Relaxed crystal structures

Fe2NiSi (Fm-3m), relaxed in OFR2:
{"group": "Fm-3m", "cell": {"a": 5.523}, "sites": [["Ni", "4a", 0, 0, 0], ["Fe", "8c", 0.25, 0.25, 0.25], ["Si", "4b", 0.5, 0.5, 0.5]]}
